Relaxed structures from a DFT study of gaseous ZrCl3(NEt2); name: trichloro(diethylamido)zirconium

They can include metastable forms and fragments. An ion may have rearranged or come apart. Learned potentials proposed many of the starting structures.

The neutral form of ZrCl3(NEt2) (4 C, 3 Cl, 10 H, 1 N and 1 Zr atoms, singlet), relaxed in ωB97X-D3(BJ):
19
pbc="F F F"
Zr -0.522 2.242 -0.663
Cl -2.601 2.089 -1.756
Cl 1.176 2.803 -2.196
Cl -0.604 3.717 1.151
C -0.87 -1.13 1.819
C 0.14 -0.06 1.413
N -0.091 0.476 0.076
C -0.005 -0.444 -1.061
C 1.377 -1.056 -1.261
H -1.899 -0.746 1.737
H -0.789 -2.032 1.192
H -0.697 -1.437 2.862
H 1.167 -0.461 1.48
H 0.09 0.785 2.117
H -0.276 0.118 -1.982
H -0.782 -1.224 -0.981
H 1.654 -1.703 -0.415
H 2.136 -0.265 -1.359
H 1.396 -1.672 -2.173

The cation of ZrCl3(NEt2) (4 C, 3 Cl, 10 H, 1 N and 1 Zr atoms, charge +1, doublet), relaxed in ωB97X-D3(BJ):
19
pbc="F F F"
Zr 0.412 0.038 2.079
Cl 2.507 -0.876 1.985
Cl 0.531 2.24 2.678
Cl -1.079 -1.071 3.414
C -0.225 -2.314 -0.058
C -0.744 -1.043 -0.711
N -0.404 0.153 0.024
C -0.556 1.416 -0.673
C 0.827 1.89 -1.157
H -0.572 -3.192 -0.62
H -0.61 -2.438 0.969
H 0.875 -2.343 -0.051
H -1.853 -1.047 -0.785
H -0.385 -0.926 -1.75
H -0.973 2.154 0.031
H -1.247 1.293 -1.521
H 1.517 2.059 -0.316
H 0.702 2.845 -1.687
H 1.275 1.162 -1.85

The anion of ZrCl3(NEt2) (4 C, 3 Cl, 10 H, 1 N and 1 Zr atoms, charge -1, doublet), relaxed in ωB97X-D3(BJ):
19
pbc="F F F"
Zr -0.365 1.943 -0.816
Cl -2.465 1.664 -2.072
Cl 1.964 2.376 -1.505
Cl -0.861 3.966 0.472
C -0.88 0.28 2.252
C -0.396 -0.659 1.153
N -0.171 0.055 -0.077
C 0.15 -0.76 -1.231
C 1.531 -1.42 -1.188
H -0.142 1.076 2.437
H -1.822 0.77 1.96
H -1.047 -0.268 3.195
H -1.15 -1.462 0.996
H 0.526 -1.173 1.5
H 0.117 -0.112 -2.139
H -0.638 -1.523 -1.409
H 1.605 -2.136 -0.352
H 2.306 -0.648 -1.056
H 1.738 -1.97 -2.122
